Relaxed crystal structures

NbMnGe (P-62m), relaxed in PBE:
{"group": "P-62m", "cell": {"a": 6.556, "c": 3.598}, "sites": [["Nb", "3f", 0.4121, 0, 0], ["Mn", "3g", 0.7522, 0, 0.5], ["Ge", "1a", 0, 0, 0], ["Ge", "2d", "1/3", "2/3", 0.5]]}

TiMnAs (P-62m), relaxed in PBE:
{"group": "P-62m", "cell": {"a": 6.422, "c": 3.534}, "sites": [["Ti", "3f", 0.4111, 0, 0], ["Mn", "3g", 0.7512, 0, 0.5], ["As", "1a", 0, 0, 0], ["As", "2d", "1/3", "2/3", 0.5]]}

TaMnGe (P-62m), relaxed in PBE:
{"group": "P-62m", "cell": {"a": 6.52, "c": 3.588}, "sites": [["Ta", "3f", 0.4126, 0, 0], ["Mn", "3g", 0.7519, 0, 0.5], ["Ge", "1a", 0, 0, 0], ["Ge", "2d", "1/3", "2/3", 0.5]]}

Nb3Mn3Ge2As (P-62m), relaxed in PBE:
{"group": "P-62m", "cell": {"a": 6.564, "c": 3.582}, "sites": [["Nb", "3f", 0.4098, 0, 0], ["Mn", "3g", 0.7517, 0, 0.5], ["As", "1a", 0, 0, 0], ["Ge", "2d", "1/3", "2/3", 0.5]]}

NbMnAs (P-62m), relaxed in PBE:
{"group": "P-62m", "cell": {"a": 6.52, "c": 3.612}, "sites": [["Nb", "3f", 0.4093, 0, 0], ["Mn", "3g", 0.7496, 0, 0.5], ["As", "1a", 0, 0, 0], ["As", "2d", "1/3", "2/3", 0.5]]}

Nb3Mn3Ge2Sb (P-62m), relaxed in PBE:
{"group": "P-62m", "cell": {"a": 6.742, "c": 3.634}, "sites": [["Nb", "3f", 0.4224, 0, 0], ["Mn", "3g", 0.7319, 0, 0.5], ["Sb", "1a", 0, 0, 0], ["Ge", "2d", "1/3", "2/3", 0.5]]}
